Relaxed point defects in MgHfO3 (R3c)

Each is one defect in a periodic cell, named by the atoms that it adds and removes. Nearby atoms may have rearranged, and its site needn't be the most stable one. Unless it was free, the lattice is the bulk crystal's, which may come from another functional.

Sb in place of one Hf atom (Hf15Mg16O48Sb, charge +1), loosely relaxed in r2SCAN:
80
Lattice="-5.2625 -9.1149 0 -10.5249 0 0 -5.2625 -3.0383 -9.472" pbc="T T T"
Mg -13.154 -7.58 -9.467
Mg -7.912 -7.605 -9.467
Mg -10.511 -3.052 -9.466
Hf -18.392 -10.639 -8.863
Hf -13.165 -10.608 -8.864
Hf -15.806 -6.097 -8.865
Hf -10.526 -6.076 -8.86
O -14.953 -10.798 -7.939
O -9.715 -10.84 -7.893
O -17.662 -8.997 -7.938
O -12.391 -8.992 -7.937
O -14.749 -7.551 -7.939
O -9.482 -7.556 -7.938
O -12.328 -6.241 -7.937
O -7.068 -6.236 -7.937
O -15.056 -4.401 -7.894
O -9.765 -4.435 -7.936
O -12.118 -3.004 -7.938
O -6.81 -2.992 -7.891
Mg -15.787 -9.116 -7.099
Mg -10.524 -9.098 -7.098
Mg -13.142 -4.568 -7.097
Mg -7.907 -4.567 -7.098
Sb -5.263 -3.042 -6.557
Hf -13.165 -7.599 -6.487
Hf -7.89 -7.603 -6.486
Hf -10.525 -3.032 -6.487
O -11.268 -10.586 -5.616
O -16.556 -10.51 -5.576
O -14.195 -9.085 -5.576
O -8.944 -9.078 -5.574
O -16.611 -7.754 -5.578
O -11.358 -7.785 -5.571
O -13.913 -5.945 -5.572
O -8.63 -5.943 -5.569
O -11.59 -4.505 -5.57
O -6.249 -4.467 -5.614
O -14.059 -3.179 -5.614
O -8.72 -3.21 -5.572
Mg -7.901 -10.631 -4.737
Mg -15.781 -6.074 -4.738
Mg -10.526 -6.078 -4.749
Mg -7.896 -1.529 -4.738
Hf -15.788 -9.116 -4.123
Hf -10.508 -9.106 -4.108
Hf -13.158 -4.576 -4.106
Hf -7.91 -4.547 -4.107
O -12.321 -9.286 -3.224
O -7.066 -9.28 -3.206
O -15.028 -7.472 -3.206
O -9.763 -7.475 -3.195
O -12.117 -6.037 -3.197
O -6.848 -6.028 -3.225
O -9.695 -4.718 -3.196
O -4.433 -4.72 -3.206
O -12.405 -2.918 -3.223
O -7.132 -2.918 -3.206
O -9.48 -1.481 -3.208
O -4.221 -1.48 -3.208
Mg -13.164 -7.608 -2.377
Mg -7.88 -7.597 -2.376
Mg -10.531 -3.026 -2.375
Mg -5.262 -3.039 -2.371
Hf -5.265 -6.069 -1.758
Hf -7.887 -1.524 -1.759
Hf -2.64 -1.527 -1.757
Hf -10.526 -6.078 -1.744
O -13.91 -8.992 -0.836
O -8.634 -8.999 -0.816
O -11.566 -7.562 -0.825
O -6.306 -7.553 -0.835
O -14.001 -6.256 -0.819
O -8.721 -6.236 -0.827
O -11.29 -4.435 -0.825
O -6.027 -4.432 -0.837
O -8.939 -2.98 -0.817
O -3.673 -3.006 -0.838
O -11.357 -1.686 -0.837
O -6.088 -1.681 -0.84
Mg -15.786 -9.116 -0.062

Sb in place of one Hf atom (Hf37Mg38O114Sb, charge -1), relaxed in r2SCAN:
190
Lattice="7.8937 10.634 4.736 13.1562 -1.5191 -4.736 -5.2625 12.1532 -4.736" pbc="T T T"
Mg 7.894 10.635 -9.435
O 8.698 9.216 -8
O 6.262 10.645 -8.005
O 8.72 12.041 -8.005
Mg 5.268 9.104 -7.111
Mg 10.532 9.124 -7.11
Mg 7.884 13.671 -7.11
Hf 10.526 6.08 -6.489
Hf 2.635 10.632 -6.489
Hf 10.522 15.189 -6.489
Sb 7.894 10.631 -6.405
O 12.399 3.155 -5.578
O 9.481 4.595 -5.578
O 7.058 5.885 -5.575
O 12.33 5.9 -5.58
O 4.417 7.685 -5.577
O 9.768 7.715 -5.575
O 6.717 8.924 -5.59
O 12.188 9.096 -5.577
O 1.577 9.159 -5.58
O -0.834 10.471 -5.578
O 4.432 10.47 -5.577
O 9.962 10.464 -5.59
O 1.872 12.279 -5.577
O 12.424 12.283 -5.574
O 7.001 12.514 -5.588
O 4.199 13.732 -5.574
O 9.484 13.714 -5.577
O 12.33 15.027 -5.578
O 7.08 15.123 -5.576
O 9.776 16.842 -5.58
O 12.118 18.274 -5.578
Mg 10.526 3.039 -4.738
Mg 2.601 7.592 -4.732
Mg 7.896 7.564 -4.74
Mg 13.176 7.57 -4.732
Mg 0.002 12.152 -4.739
Mg 5.236 12.167 -4.74
Mg 10.55 12.168 -4.74
Mg 7.907 16.74 -4.731
Mg 13.156 16.71 -4.739
Hf 10.525 0.004 -4.125
Hf 7.894 4.548 -4.119
Hf 13.155 4.552 -4.12
Hf -0.003 9.118 -4.12
Hf 5.264 9.085 -4.137
Hf 10.551 9.129 -4.136
Hf -2.627 13.67 -4.125
Hf 2.624 13.677 -4.119
Hf 7.867 13.686 -4.137
Hf 13.164 13.675 -4.119
Hf 10.53 18.231 -4.12
Hf 15.784 18.227 -4.124
O 8.717 -0.159 -3.212
O 6.029 1.645 -3.209
O 11.278 1.663 -3.229
O 3.676 3.072 -3.216
O 8.937 3.079 -3.205
O 14.205 3.077 -3.211
O 6.088 4.392 -3.208
O 11.348 4.402 -3.216
O 3.385 6.185 -3.198
O 8.653 6.198 -3.212
O 13.928 6.193 -3.21
O 1.033 7.629 -3.209
O 6.292 7.617 -3.173
O 11.593 7.622 -3.212
O -1.805 8.947 -3.211
O 3.438 8.937 -3.213
O 8.725 8.956 -3.236
O 14.002 8.952 -3.198
O 0.77 10.758 -3.216
O 6.026 10.753 -3.237
O 11.308 10.754 -3.174
O 16.552 10.762 -3.216
O -1.567 12.189 -3.228
O 3.674 12.194 -3.212
O 8.932 12.193 -3.237
O 14.203 12.19 -3.208
O 0.83 13.508 -3.206
O 6.083 13.531 -3.171
O 11.355 13.509 -3.212
O 16.611 13.512 -3.208
O -1.864 15.318 -3.212
O 3.392 15.319 -3.208
O 8.653 15.343 -3.212
O 13.915 15.314 -3.206
O 1.043 16.744 -3.208
O 11.565 16.741 -3.216
O 16.83 16.743 -3.212
O 6.296 16.764 -3.197
O 13.972 18.049 -3.229
O 3.455 18.068 -3.215
O 8.723 18.079 -3.209
O 11.283 19.877 -3.212
Mg 7.899 1.523 -2.368
Mg -0.001 6.07 -2.37
Mg 5.258 6.067 -2.361
Mg 10.528 6.082 -2.377
Mg 15.795 6.078 -2.37
Mg 2.635 10.628 -2.377
Mg 7.894 10.634 -2.394
Mg 13.167 10.633 -2.361
Mg 0.002 15.185 -2.368
Mg 5.258 15.201 -2.36
Mg 10.519 15.191 -2.377
Mg 15.782 15.193 -2.368
Mg 7.89 19.753 -2.37
Hf 5.261 3.035 -1.755
Hf 2.635 7.593 -1.757
Hf 7.89 7.597 -1.762
Hf 13.157 7.599 -1.757
Hf 10.526 12.149 -1.762
Hf 5.267 12.156 -1.762
Hf 15.791 12.152 -1.755
Hf 2.63 16.713 -1.755
Hf 7.891 16.708 -1.757
Hf 10.545 3.037 -1.745
Hf -0.008 12.137 -1.746
Hf 13.148 16.725 -1.746
O 1.873 0.128 -0.852
O 4.226 1.552 -0.854
O 1.821 2.881 -0.859
O 17.645 9.25 -0.859
O 20.002 10.671 -0.853
O 17.592 11.997 -0.853
O 1.865 18.351 -0.852
O 4.217 19.771 -0.858
O 1.808 21.101 -0.852
O 7.059 2.88 -0.836
O 4.506 4.682 -0.84
O 9.764 4.687 -0.847
O 1.587 6.112 -0.841
O 6.857 6.116 -0.834
O 12.114 6.128 -0.835
O 4.434 7.427 -0.836
O 9.698 7.439 -0.849
O 14.964 7.432 -0.841
O 1.883 9.233 -0.835
O 7.134 9.242 -0.848
O 12.402 9.24 -0.836
O 4.225 10.668 -0.849
O 9.48 10.671 -0.849
O 14.743 10.675 -0.84
O 1.81 11.988 -0.847
O 7.069 11.988 -0.849
O 12.325 11.994 -0.834
O 4.5 13.791 -0.833
O 9.759 13.794 -0.849
O 15.027 13.787 -0.836
O 1.597 15.234 -0.837
O 6.847 15.234 -0.835
O 12.109 15.226 -0.847
O 4.434 16.544 -0.84
O 9.687 16.541 -0.835
O 7.133 18.358 -0.841
Mg 2.634 4.557 -0.005
Mg 7.897 4.558 -0.006
Mg 5.263 9.112 -0.006
Mg 10.527 9.116 -0.007
Mg 15.787 9.116 -0.005
Mg 2.63 13.669 -0.006
Mg 7.892 13.673 -0.006
Mg 13.155 13.674 -0.006
Mg 5.262 18.227 -0.005
Hf 5.266 6.076 0.619
Hf 10.522 6.081 0.61
Hf 2.638 10.634 0.61
Hf 7.894 10.634 0.607
Hf 13.155 10.636 0.618
Hf 5.261 15.189 0.619
Hf 10.523 15.186 0.61
O 3.463 5.914 1.528
O 6.023 7.723 1.524
O 11.284 7.725 1.523
O 3.681 9.153 1.524
O 8.936 9.153 1.52
O 14.198 9.156 1.528
O 6.091 10.473 1.52
O 11.35 10.469 1.523
O 8.657 12.276 1.519
O 6.31 13.71 1.524
O 8.719 15.024 1.523
O 6.023 16.831 1.528
Mg 7.891 7.596 2.363
Mg 5.265 12.156 2.363
Mg 10.527 12.15 2.363
Hf 5.266 9.124 2.985
Hf 10.516 9.112 2.984
Hf 7.901 13.665 2.985

Sb in place of one Hf atom (Hf37Mg38O114Sb, atomic moments summing to 0.9 μB), relaxed in r2SCAN:
190
Lattice="7.8937 10.634 4.736 13.1562 -1.5191 -4.736 -5.2625 12.1532 -4.736" pbc="T T T"
O 8.667 9.242 -7.955
O 6.301 10.66 -7.954
O 8.713 12.001 -7.955
Mg 5.257 9.104 -7.103
Mg 10.537 9.116 -7.103
Mg 7.887 13.683 -7.103
Hf 10.526 6.078 -6.488
Hf 2.632 10.633 -6.488
Sb 7.894 10.634 -6.484
Hf 10.524 15.192 -6.488
O 12.396 3.162 -5.576
O 9.481 4.597 -5.575
O 7.064 5.903 -5.574
O 12.329 5.912 -5.576
O 4.481 7.711 -5.575
O 9.766 7.722 -5.576
O 6.806 9.06 -5.599
O 12.132 9.141 -5.575
O 1.586 9.154 -5.576
O -0.828 10.471 -5.576
O 4.435 10.469 -5.576
O 9.801 10.479 -5.598
O 1.872 12.278 -5.575
O 12.406 12.281 -5.573
O 7.074 12.363 -5.598
O 4.211 13.718 -5.574
O 9.48 13.712 -5.576
O 12.329 15.028 -5.576
O 7.069 15.051 -5.575
O 9.766 16.837 -5.576
O 12.114 18.269 -5.576
Mg 10.525 3.043 -4.738
Mg 2.622 7.593 -4.736
Mg 7.898 7.58 -4.736
Mg 13.163 7.59 -4.736
Mg 0.004 12.151 -4.738
Mg 5.247 12.157 -4.736
Mg 10.536 12.165 -4.736
Mg 7.896 16.72 -4.736
Mg 13.152 16.708 -4.738
Hf 10.52 0.014 -4.126
Hf 7.893 4.554 -4.119
Hf 13.155 4.558 -4.12
Hf 0 9.116 -4.12
Hf 5.255 9.109 -4.118
Hf 10.533 9.112 -4.118
Hf -2.617 13.67 -4.126
Hf 2.628 13.675 -4.119
Hf 7.892 13.682 -4.118
Hf 13.16 13.674 -4.119
Hf 10.526 18.229 -4.12
Hf 15.778 18.219 -4.126
O 8.722 -0.161 -3.208
O 6.023 1.644 -3.207
O 11.283 1.652 -3.215
O 3.674 3.075 -3.208
O 8.936 3.076 -3.207
O 14.201 3.077 -3.208
O 6.088 4.394 -3.207
O 11.352 4.397 -3.208
O 3.39 6.198 -3.206
O 8.654 6.2 -3.208
O 13.92 6.2 -3.207
O 1.04 7.633 -3.207
O 6.303 7.631 -3.201
O 11.575 7.63 -3.207
O 3.451 8.949 -3.207
O -1.804 8.951 -3.208
O 8.721 8.955 -3.22
O 13.988 8.952 -3.206
O 0.763 10.758 -3.208
O 6.026 10.757 -3.221
O 11.29 10.758 -3.201
O 16.55 10.759 -3.208
O -1.58 12.19 -3.215
O 3.674 12.193 -3.208
O 8.935 12.19 -3.221
O 14.201 12.191 -3.207
O 0.827 13.511 -3.207
O 6.088 13.514 -3.201
O 11.354 13.51 -3.208
O 16.615 13.51 -3.207
O -1.869 15.314 -3.208
O 3.393 15.318 -3.207
O 8.655 15.325 -3.208
O 13.918 15.316 -3.207
O 1.043 16.749 -3.207
O 11.567 16.748 -3.208
O 16.829 16.749 -3.208
O 6.304 16.753 -3.206
O 3.458 18.069 -3.208
O 8.721 18.071 -3.207
O 13.978 18.061 -3.215
O 11.285 19.875 -3.208
Mg 7.893 1.52 -2.368
Mg -0.001 6.076 -2.37
Mg 5.261 6.076 -2.368
Mg 10.525 6.078 -2.37
Mg 15.789 6.077 -2.37
Mg 2.632 10.634 -2.37
Mg 7.894 10.635 -2.379
Mg 13.158 10.634 -2.368
Mg 0.001 15.192 -2.368
Mg 5.262 15.194 -2.368
Mg 10.524 15.192 -2.37
Mg 15.787 15.191 -2.368
Mg 7.893 19.751 -2.37
Hf 5.262 3.039 -1.753
Hf 2.631 7.594 -1.752
Hf 7.892 7.596 -1.755
Hf 13.158 7.596 -1.752
Hf 5.264 12.154 -1.755
Hf 10.525 12.152 -1.755
Hf 15.787 12.153 -1.754
Hf 2.632 16.71 -1.754
Hf 7.892 16.712 -1.752
Hf 10.525 3.041 -1.75
Hf 0.002 12.152 -1.75
Hf 13.154 16.71 -1.75
O 1.872 0.126 -0.843
O 4.22 1.556 -0.841
O 1.805 2.873 -0.84
O 7.063 2.877 -0.838
O 4.502 4.682 -0.839
O 9.763 4.685 -0.84
O 1.587 6.113 -0.839
O 6.851 6.117 -0.838
O 12.112 6.119 -0.838
O 4.435 7.431 -0.838
O 9.697 7.435 -0.842
O 14.962 7.433 -0.839
O 1.874 9.239 -0.838
O 7.133 9.24 -0.844
O 12.397 9.24 -0.838
O 17.66 9.241 -0.839
O 4.221 10.672 -0.842
O 9.481 10.672 -0.844
O 14.745 10.673 -0.839
O 20.005 10.673 -0.843
O 1.807 11.99 -0.84
O 7.068 11.99 -0.844
O 12.327 11.99 -0.838
O 17.593 11.992 -0.841
O 4.503 13.795 -0.838
O 9.763 13.795 -0.842
O 15.027 13.793 -0.838
O 1.592 15.232 -0.838
O 6.85 15.231 -0.838
O 12.112 15.227 -0.84
O 4.435 16.548 -0.839
O 9.695 16.545 -0.839
O 1.868 18.354 -0.841
O 7.132 18.356 -0.839
O 4.217 19.788 -0.84
O 1.805 21.103 -0.843
Mg 2.631 4.557 -0.002
Mg 7.893 4.56 -0.003
Mg 5.263 9.115 -0.004
Mg 10.525 9.116 -0.004
Mg 15.788 9.116 -0.002
Mg 2.633 13.672 -0.002
Mg 7.893 13.673 -0.004
Mg 13.155 13.671 -0.002
Mg 5.261 18.231 -0.002
Hf 5.262 6.077 0.616
Hf 10.524 6.078 0.615
Hf 2.633 10.634 0.615
Hf 7.894 10.634 0.611
Hf 13.156 10.634 0.616
Hf 5.263 15.192 0.616
Hf 10.524 15.19 0.615
O 3.459 5.913 1.529
O 6.023 7.721 1.527
O 11.285 7.722 1.528
O 3.676 9.154 1.528
O 8.937 9.155 1.527
O 14.2 9.155 1.529
O 6.091 10.471 1.527
O 11.352 10.471 1.527
O 8.654 12.277 1.527
O 6.307 13.711 1.527
O 8.721 15.028 1.528
O 6.022 16.836 1.529
Mg 7.893 7.598 2.363
Mg 5.264 12.153 2.363
Mg 10.524 12.152 2.363
Hf 5.262 9.116 2.982
Hf 10.525 9.114 2.982
Hf 7.895 13.673 2.983
Mg 7.894 10.634 4.725

Sb in place of one Hf atom (Hf15Mg16O48Sb, charge +1), relaxed in HSE06:
80
Lattice="-5.2625 -9.1149 0 -10.5249 0 0 -5.2625 -3.0383 -9.472" pbc="T T T"
Hf -18.392 -10.641 -8.867
Hf -13.164 -10.609 -8.868
Hf -15.807 -6.097 -8.867
Hf -10.526 -6.077 -8.863
O -14.949 -10.804 -7.937
O -9.709 -10.848 -7.888
O -17.669 -8.998 -7.937
O -12.398 -8.993 -7.934
O -9.478 -7.551 -7.935
O -14.744 -7.545 -7.938
O -12.324 -6.247 -7.934
O -7.065 -6.241 -7.934
O -15.065 -4.403 -7.887
O -9.773 -4.435 -7.934
O -12.114 -2.998 -7.935
O -6.806 -2.983 -7.885
Mg -15.788 -9.115 -7.106
Mg -10.524 -9.1 -7.103
Mg -13.143 -4.567 -7.103
Mg -7.908 -4.565 -7.104
Sb -5.263 -3.04 -6.561
Hf -13.164 -7.599 -6.49
Hf -7.889 -7.602 -6.49
Hf -10.524 -3.032 -6.49
O -11.256 -10.591 -5.611
O -16.549 -10.511 -5.574
O -14.198 -9.078 -5.575
O -8.948 -9.07 -5.57
O -16.614 -7.759 -5.576
O -11.36 -7.793 -5.567
O -13.904 -5.948 -5.569
O -8.622 -5.943 -5.566
O -11.594 -4.497 -5.567
O -6.25 -4.454 -5.611
O -14.069 -3.187 -5.611
O -8.723 -3.216 -5.57
Mg -10.526 -6.078 -4.755
Mg -7.903 -10.63 -4.745
Mg -15.779 -6.073 -4.746
Mg -7.895 -1.53 -4.746
Hf -15.788 -9.115 -4.127
Hf -10.506 -9.106 -4.11
Hf -13.159 -4.579 -4.109
Hf -7.912 -4.545 -4.109
O -12.316 -9.293 -3.223
O -7.062 -9.285 -3.202
O -15.036 -7.474 -3.202
O -9.771 -7.477 -3.191
O -12.114 -6.032 -3.192
O -6.844 -6.021 -3.224
O -9.691 -4.724 -3.192
O -4.429 -4.727 -3.202
O -12.414 -2.919 -3.222
O -7.141 -2.917 -3.202
O -9.478 -1.473 -3.203
O -4.217 -1.473 -3.203
Mg -13.165 -7.609 -2.382
Mg -7.879 -7.596 -2.382
Mg -10.532 -3.025 -2.382
Mg -5.262 -3.039 -2.378
Hf -5.264 -6.07 -1.761
Hf -7.887 -1.524 -1.76
Hf -2.638 -1.525 -1.76
Hf -10.526 -6.078 -1.746
O -13.906 -8.994 -0.832
O -8.627 -8.999 -0.813
O -11.569 -7.555 -0.823
O -6.308 -7.548 -0.832
O -14.005 -6.262 -0.814
O -8.724 -6.243 -0.824
O -11.283 -4.435 -0.822
O -6.02 -4.433 -0.835
O -8.944 -2.974 -0.814
O -3.676 -2.998 -0.836
O -11.36 -1.691 -0.834
O -6.091 -1.687 -0.837
Mg -15.787 -9.116 -0.067
Mg -2.65 -4.565 -0.002
Mg -7.891 -4.54 -0.002
Mg -5.249 -0.014 -0.002

Sb in place of one Hf atom (Hf15Mg16O48Sb, atomic moments summing to 0.9 μB), loosely relaxed in HSE06:
80
Lattice="-5.2625 -9.1149 0 -10.5249 0 0 -5.2625 -3.0383 -9.472" pbc="T T T"
Hf -18.408 -10.638 -8.859
Hf -13.159 -10.624 -8.859
Hf -15.796 -6.085 -8.859
Hf -10.526 -6.077 -8.857
O -14.953 -10.802 -7.936
O -9.705 -10.796 -7.946
O -17.666 -8.997 -7.935
O -12.407 -8.984 -7.944
O -9.481 -7.554 -7.94
O -14.745 -7.549 -7.936
O -7.068 -6.253 -7.944
O -12.326 -6.243 -7.94
O -15.021 -4.43 -7.946
O -9.769 -4.436 -7.939
O -12.101 -2.995 -7.945
O -6.851 -3.007 -7.945
Mg -15.787 -9.115 -7.104
Mg -10.534 -9.108 -7.105
Mg -13.146 -4.555 -7.104
Mg -7.895 -4.569 -7.104
Hf -13.155 -7.593 -6.485
Hf -7.898 -7.597 -6.485
Hf -10.523 -3.043 -6.485
Sb -5.263 -3.039 -6.495
O -16.531 -10.512 -5.565
O -11.33 -10.445 -5.592
O -14.206 -9.062 -5.566
O -8.943 -9.073 -5.57
O -16.625 -7.775 -5.567
O -11.357 -7.749 -5.568
O -8.661 -5.963 -5.567
O -13.91 -5.95 -5.569
O -6.341 -4.59 -5.592
O -11.557 -4.52 -5.567
O -13.906 -3.197 -5.593
O -8.722 -3.21 -5.57
Mg -18.411 -10.626 -4.741
Mg -13.169 -10.632 -4.741
Mg -15.785 -6.09 -4.742
Mg -10.525 -6.077 -4.74
Hf -15.788 -9.116 -4.119
Hf -10.529 -9.112 -4.12
Hf -13.152 -4.558 -4.121
Hf -7.896 -4.562 -4.12
O -12.325 -9.281 -3.194
O -7.066 -9.288 -3.205
O -15.036 -7.469 -3.204
O -9.77 -7.47 -3.198
O -12.11 -6.035 -3.198
O -6.85 -6.034 -3.194
O -9.697 -4.728 -3.2
O -4.433 -4.723 -3.213
O -12.4 -2.918 -3.193
O -7.136 -2.916 -3.212
O -9.475 -1.476 -3.204
O -4.219 -1.478 -3.213
Mg -13.16 -7.597 -2.374
Mg -7.892 -7.599 -2.374
Mg -10.524 -3.036 -2.374
Mg -5.263 -3.038 -2.379
Hf -10.525 -6.078 -1.753
Hf -5.265 -6.075 -1.753
Hf -7.891 -1.519 -1.752
Hf -2.632 -1.524 -1.753
O -13.909 -8.992 -0.836
O -8.646 -8.99 -0.834
O -11.57 -7.553 -0.831
O -6.309 -7.551 -0.836
O -13.988 -6.249 -0.835
O -8.725 -6.245 -0.831
O -11.28 -4.435 -0.831
O -6.017 -4.432 -0.836
O -8.942 -2.995 -0.836
O -3.679 -2.997 -0.837
O -11.356 -1.689 -0.837
O -6.091 -1.69 -0.837
Mg -15.787 -9.115 -0.012
Mg -7.895 -4.552 -0.004
Mg -2.638 -4.562 -0.003
Mg -5.257 -0.004 -0.003

Sb in place of one Hf atom (Hf15Mg16O48Sb, charge -1), loosely relaxed in HSE06:
80
Lattice="-5.2625 -9.1149 0 -10.5249 0 0 -5.2625 -3.0383 -9.472" pbc="T T T"
Mg -5.258 -3.046 -9.425
Hf -18.41 -10.641 -8.854
Hf -13.154 -10.641 -8.853
Hf -15.785 -6.087 -8.854
Hf -10.522 -6.086 -8.852
O -9.69 -10.758 -7.998
O -12.407 -8.978 -7.955
O -7.072 -6.274 -7.957
O -14.987 -4.464 -7.99
O -12.083 -3.005 -7.955
O -6.891 -3.034 -7.998
O -14.949 -10.806 -7.931
O -17.656 -9.004 -7.932
O -14.741 -7.556 -7.932
O -9.48 -7.567 -7.947
O -12.323 -6.246 -7.945
O -9.761 -4.445 -7.946
Mg -15.78 -9.121 -7.098
Mg -10.531 -9.131 -7.106
Mg -13.151 -4.551 -7.106
Mg -7.879 -4.577 -7.106
Hf -13.133 -7.601 -6.476
Hf -7.904 -7.598 -6.48
Hf -10.52 -3.063 -6.48
Sb -5.26 -3.05 -6.416
O -16.508 -10.522 -5.555
O -11.409 -10.297 -5.577
O -14.213 -9.052 -5.557
O -8.938 -9.085 -5.574
O -16.632 -7.8 -5.558
O -11.347 -7.694 -5.562
O -13.906 -5.96 -5.568
O -8.7 -5.997 -5.564
O -6.422 -4.738 -5.578
O -11.503 -4.552 -5.559
O -13.739 -3.218 -5.581
O -8.714 -3.218 -5.573
Mg -18.396 -10.629 -4.739
Mg -15.777 -6.117 -4.741
Mg -10.517 -6.08 -4.711
Mg -7.917 -1.52 -4.739
Hf -15.784 -9.124 -4.113
Hf -10.553 -9.118 -4.133
Hf -7.882 -4.591 -4.129
Hf -13.132 -4.549 -4.129
O -12.326 -9.273 -3.155
O -7.063 -9.293 -3.201
O -15.031 -7.475 -3.201
O -9.767 -7.473 -3.195
O -6.855 -6.053 -3.16
O -12.1 -6.043 -3.193
O -9.694 -4.74 -3.197
O -4.429 -4.726 -3.225
O -12.383 -2.924 -3.162
O -7.126 -2.926 -3.226
O -9.468 -1.486 -3.204
O -4.218 -1.489 -3.228
Mg -13.152 -7.589 -2.361
Mg -7.902 -7.609 -2.362
Mg -10.51 -3.056 -2.36
Mg -5.257 -3.045 -2.381
Hf -10.519 -6.087 -1.755
Hf -5.264 -6.086 -1.749
Hf -7.889 -1.522 -1.749
Hf -2.623 -1.531 -1.75
O -8.656 -8.993 -0.851
O -13.971 -6.247 -0.853
O -8.934 -3.015 -0.85
O -13.906 -9.003 -0.833
O -11.563 -7.558 -0.832
O -6.303 -7.559 -0.835
O -8.723 -6.252 -0.831
O -11.273 -4.443 -0.835
O -6.011 -4.439 -0.836
O -3.677 -3.002 -0.839
O -11.353 -1.694 -0.837
O -6.087 -1.701 -0.838
Mg -13.149 -4.567 -0.003
Mg -7.894 -4.567 0
Mg -5.258 -0.006 -0.002
